Relaxed structures from a DFT study of NH2NH adsorbed on Ru(0001)

They can include metastable forms and reference structures, such as a clean host or a free molecule. Learned potentials proposed many of the starting structures, and made any amorphous part.

A slab (H3N2Ru64), relaxed in rev-vdW-DF2 with the first 32 atoms held:
69
Lattice="10.8425 0 0 -5.4212 9.3898 0 0 0 22.5" pbc="T T F"
Ru 0 1.565 6
Ru 2.711 1.565 6
Ru 5.421 1.565 6
Ru 8.132 1.565 6
Ru -1.355 3.912 6
Ru 1.355 3.912 6
Ru 4.066 3.912 6
Ru 6.777 3.912 6
Ru -2.711 6.26 6
Ru 0 6.26 6
Ru 2.711 6.26 6
Ru 5.421 6.26 6
Ru -4.066 8.607 6
Ru -1.355 8.607 6
Ru 1.355 8.607 6
Ru 4.066 8.607 6
Ru 1.355 0.783 8.138
Ru 4.066 0.783 8.138
Ru 6.777 0.783 8.138
Ru 9.487 0.783 8.138
Ru 0 3.13 8.138
Ru 2.711 3.13 8.138
Ru 5.421 3.13 8.138
Ru 8.132 3.13 8.138
Ru -1.355 5.477 8.138
Ru 1.355 5.477 8.138
Ru 4.066 5.477 8.138
Ru 6.777 5.477 8.138
Ru -2.711 7.825 8.138
Ru 0 7.825 8.138
Ru 2.711 7.825 8.138
Ru 5.421 7.825 8.138
Ru 2.717 1.557 10.248
Ru 0.005 1.554 10.265
Ru 5.428 1.556 10.267
Ru 8.14 1.559 10.277
Ru -1.349 3.908 10.268
Ru 1.36 3.913 10.268
Ru 4.077 3.914 10.267
Ru 6.783 3.906 10.266
Ru -2.703 6.248 10.267
Ru 0.008 6.255 10.272
Ru 2.718 6.256 10.263
Ru 5.427 6.256 10.273
Ru -4.065 8.606 10.269
Ru -1.344 8.605 10.269
Ru 1.363 8.603 10.269
Ru 4.073 8.603 10.267
Ru 6.773 0.778 12.332
Ru 9.498 0.779 12.333
Ru -0.026 3.14 12.32
Ru 5.457 3.143 12.322
Ru 8.134 3.121 12.334
Ru -1.346 5.466 12.332
Ru 1.351 5.494 12.329
Ru 4.076 5.493 12.329
Ru 6.776 5.466 12.33
Ru -2.709 7.771 12.312
Ru 0.01 7.815 12.332
Ru 2.713 7.822 12.337
Ru 5.418 7.817 12.334
Ru 1.38 0.765 12.386
Ru 4.046 0.765 12.385
Ru 2.717 3.163 12.356
N 2.714 1.005 14.012
N 2.715 2.407 14.393
H 2.718 0.39 14.835
H 1.869 2.65 14.926
H 3.562 2.648 14.926
